Relaxed surfaces of In2PtLi (Fm-3m)

Miller indices refer to the conventional cell with roughly a = 6.5 Å. A slab's termination, or an adsorbate's site, needn't be the most stable one. Unless it was free, the lattice is the bulk crystal's, which may come from another functional.

A (111) slab (16 In, 8 Li and 8 Pt atoms), relaxed in r2SCAN+rVV10:
32
Lattice="4.6053 0 0 0 7.9765 0 0 0 29.3807" pbc="T T F"
Li 0 2.677 7.219
In 2.303 1.194 8.088
In 0 5.391 8.09
Pt 2.303 3.903 9.055
Pt 0 0.016 9.189
In 2.303 6.585 9.826
In 0 2.659 10.017
Li 2.303 1.235 10.908
Li 0 5.377 10.983
In 2.303 3.962 11.817
In 0 0.005 11.923
Pt 2.303 6.599 12.781
Pt 0 2.691 12.868
In 2.303 1.303 13.726
In 0 5.337 13.772
Li 2.303 3.955 14.606
Li 0 0.033 14.775
In 2.303 6.628 15.609
In 0 2.685 15.655
Pt 2.303 1.297 16.512
Pt 0 5.366 16.599
In 2.303 3.983 17.457
In 0 0.026 17.564
Li 2.303 6.588 18.398
Li 0 2.753 18.473
In 2.303 1.329 19.364
In 0 5.38 19.555
Pt 2.303 3.972 20.191
Pt 0 0.085 20.325
In 0 2.794 21.293
In 2.303 6.574 21.291
Li 2.303 1.312 22.162

A (111) slab (8 In, 4 Li and 4 Pt atoms), relaxed in r2SCAN+rVV10 with the first 6 atoms held:
16
Lattice="4.6053 0 0 -2.3026 3.9883 0 0 0 28.4406" pbc="T T F"
In 0 0 11.87
Pt 0 2.659 12.81
In 2.303 1.329 13.75
Li 0 0 14.69
In 0 2.659 15.63
Pt 2.303 1.329 16.57
Li 0 2.659 7.191
In 2.303 1.329 8.15
Pt 0 0 9.058
In 0 2.659 9.974
Li 2.303 1.329 10.981
In 0 0 17.479
Li 0 2.659 18.433
In 2.303 1.329 19.554
Pt 0 0 20.182
In 0 2.659 21.279

A (110) slab (14 In, 7 Li and 7 Pt atoms), relaxed in r2SCAN+rVV10:
28
Lattice="4.6053 0 0 0 6.5128 0 0 0 28.1558" pbc="T T F"
Li 0 3.256 6.222
In 2.303 1.625 7.056
In 2.303 4.888 7.056
Pt 0 0 7.326
Li 2.303 0 9.439
In 0 1.71 9.395
In 0 4.803 9.395
Pt 2.303 3.256 9.623
Li 0 3.256 11.736
Pt 0 0 11.776
In 2.303 1.593 11.788
In 2.303 4.92 11.788
Li 2.303 0 14.078
In 0 1.636 14.078
Pt 2.303 3.256 14.078
In 0 4.877 14.078
Pt 0 0 16.38
In 2.303 1.593 16.368
Li 0 3.256 16.42
In 2.303 4.92 16.368
Pt 2.303 3.256 18.532
Li 2.303 0 18.716
In 0 1.71 18.76
In 0 4.803 18.76
Pt 0 0 20.83
In 2.303 1.625 21.1
In 2.303 4.888 21.1
Li 0 3.256 21.934

A (331) slab (28 In, 14 Li and 14 Pt atoms), relaxed in r2SCAN+rVV10:
56
Lattice="9.2105 0 0 2.3026 10.0369 0 0 0 24.799" pbc="T T F"
Li 4.617 3.016 7.221
In 2.227 1.427 7.543
In 6.988 1.411 7.547
Li 6.91 6.398 7.616
Li 2.307 6.707 7.692
In 9.162 8.299 8.324
In 4.666 8.361 8.264
Pt 2.303 9.875 8.252
Pt 6.922 10.021 8.252
In 9.237 5.175 8.715
In 4.591 5.368 8.904
Pt 2.353 3.715 9.293
Pt 6.867 3.741 9.261
In 9.204 2.204 9.633
In 4.615 2.155 9.861
Li 2.25 0.424 10.234
Li 6.96 0.371 10.236
In 6.898 8.869 10.635
In 2.316 8.822 10.658
In 2.267 5.844 11.01
In 6.947 5.859 10.991
Pt 4.616 7.353 11.177
Pt 9.203 7.409 11.211
Li 9.203 4.408 11.632
Li 4.616 4.483 11.641
In 2.302 2.647 11.895
In 6.911 2.622 11.864
Pt 9.217 1.082 12.314
Pt 4.599 1.031 12.485
In 4.606 9.503 12.904
In 9.207 9.528 12.935
Li 2.292 7.667 13.158
Li 6.916 7.742 13.167
Pt 6.915 4.741 13.588
Pt 2.291 4.797 13.622
In 4.641 6.305 13.789
In 9.172 6.291 13.808
In 4.591 3.328 14.141
In 9.22 3.281 14.164
Li 2.355 1.689 14.565
Li 6.856 1.742 14.563
In 2.293 9.995 14.938
In 6.915 9.946 15.166
Pt 4.555 8.435 15.506
Pt 9.252 8.409 15.538
In 2.317 6.782 15.895
In 6.882 6.975 16.084
Pt 9.197 2.129 16.547
Pt 4.605 2.275 16.547
In 2.242 3.789 16.535
In 6.956 3.851 16.475
Li 4.601 5.443 17.107
Li 9.209 5.752 17.183
In 2.378 0.686 17.256
In 6.828 0.702 17.252
Li 2.291 9.134 17.578

A (210) slab (28 In, 14 Li and 14 Pt atoms), relaxed in r2SCAN+rVV10:
56
Lattice="7.9765 0 0 -2.6588 11.8907 0 0 0 24.5342" pbc="T T F"
Li 4.58 4.557 6.751
In -0.532 5.32 7.318
In 6.436 2.453 7.391
Li 2.972 11.606 7.554
Li 1.24 7.729 7.679
Li 0.029 10.69 7.769
Pt 3.805 1.995 8.206
Pt -1.487 7.691 8.245
In 1.134 1.193 8.407
In 2.43 4.367 8.534
In 5.289 10.135 8.502
In 3.893 7.007 8.587
Pt 2.713 9.49 9.34
Pt 0.002 3.547 9.536
In 4.113 0.001 9.965
In 0.077 8.907 10.019
In 5.303 3.046 10.155
In 6.615 5.874 10.204
Li 2.589 2.364 10.653
Li 5.287 8.296 10.778
Pt -1.152 11.291 10.881
Pt 4.029 5.313 11.152
In 4.08 10.829 11.339
In 2.575 7.64 11.364
In -0.028 1.659 11.476
In 1.341 4.803 11.535
Li 1.342 10.191 12.159
Pt 5.318 1.189 12.267
Pt 0 7.134 12.267
Li 6.635 4.078 12.375
In -1.341 9.466 12.999
In 2.687 0.719 13.058
In 3.896 3.44 13.195
In 5.401 6.628 13.171
Pt 3.947 8.956 13.382
Pt 1.152 2.978 13.653
Li 2.689 5.973 13.757
Li 0.069 0.014 13.881
In 1.362 8.395 14.33
In 2.674 11.222 14.379
In -0.077 5.362 14.515
In 6.522 2.378 14.569
Pt -0.002 10.721 14.998
Pt 5.263 4.778 15.194
In 4.084 7.262 15.947
In 2.688 4.134 16.032
In 5.547 9.901 16
In 1.525 1.186 16.127
Pt 6.831 0.383 16.328
Pt 1.487 6.578 16.289
Li -0.029 3.579 16.766
Li -1.24 6.54 16.855
Li 5.005 2.663 16.98
In 1.54 11.816 17.143
In 0.532 8.949 17.216
Li 3.396 9.712 17.783
